Relaxed structures from a DFT study of a free-standing 0.77 nm diameter [100] nanowire of NiSi (Pnma); 20 atoms per repeat

They can include metastable forms, forms that only their symmetry keeps from distorting, and reference structures, such as a clean host or a free molecule. Many lattices were held, and may come from another functional.

A wire (10 Ni and 10 Si atoms), relaxed in PBEsol:
20
Lattice="5.1166 0 0 0 18.7 0 0 -9.35 16.1947" pbc="T F F"
Ni 0.054 4.24 4.68
Ni 2.557 4.071 5.177
Si 1.305 6.107 5.285
Si 3.873 5.867 5.459
Si 4.129 2.691 5.861
Si 0.992 4.007 6.741
Ni 2.49 5.748 7.308
Ni 2.637 2.637 7.55
Ni 5.077 6.042 7.481
Ni 5.081 2.414 7.938
Si 3.9 4.345 8.461
Si 3.365 7.193 8.782
Si 1.299 5.569 9.353
Si 1.545 2.442 9.528
Si 3.792 2.106 9.789
Ni 0.163 7.365 9.887
Ni 0.063 3.833 10.35
Ni 2.742 4.208 10.446
Ni 2.462 6.825 10.747
Si 4.393 5.789 11.124

A wire (10 Ni and 10 Si atoms), relaxed in PBEsol:
20
Lattice="5.1166 0 0 0 18.7 0 0 -9.35 16.1947" pbc="T F F"
Ni 0.147 4.112 4.826
Ni 2.644 4.476 4.962
Si 4.225 5.824 5.73
Si 3.824 2.866 5.931
Si 0.921 7.12 6.538
Si 1.395 3.754 6.62
Ni 2.561 5.811 7.398
Ni 2.59 2.098 7.686
Ni 0.038 5.192 7.835
Ni 5.037 2.542 7.874
Si 4.192 7.371 8.018
Si 3.375 4.022 8.52
Si 1.398 2.326 9.577
Si 1.442 5.594 9.637
Ni 2.687 7.412 9.638
Si 3.778 1.919 9.822
Ni 0.173 7.377 9.926
Ni 5.052 3.937 10.137
Ni 2.613 3.909 10.625
Si 3.881 5.838 10.646

A wire (10 Ni and 10 Si atoms), relaxed in r2SCAN:
20
Lattice="5.1166 0 0 0 18.7 0 0 -9.35 16.1947" pbc="T F F"
Ni 0.035 4.259 4.677
Ni 2.563 4.049 5.173
Si 1.301 6.085 5.302
Si 3.834 5.884 5.426
Si 4.142 2.677 5.852
Si 0.991 3.99 6.72
Ni 2.499 5.741 7.318
Ni 2.643 2.645 7.545
Ni 5.081 6.024 7.458
Ni 5.09 2.404 7.938
Si 3.918 4.341 8.457
Si 3.402 7.203 8.756
Si 1.287 5.63 9.375
Si 1.545 2.418 9.532
Si 3.776 2.116 9.768
Ni 0.118 7.368 9.996
Ni 0.064 3.83 10.332
Ni 2.731 4.22 10.416
Ni 2.515 6.868 10.723
Si 4.386 5.748 11.182
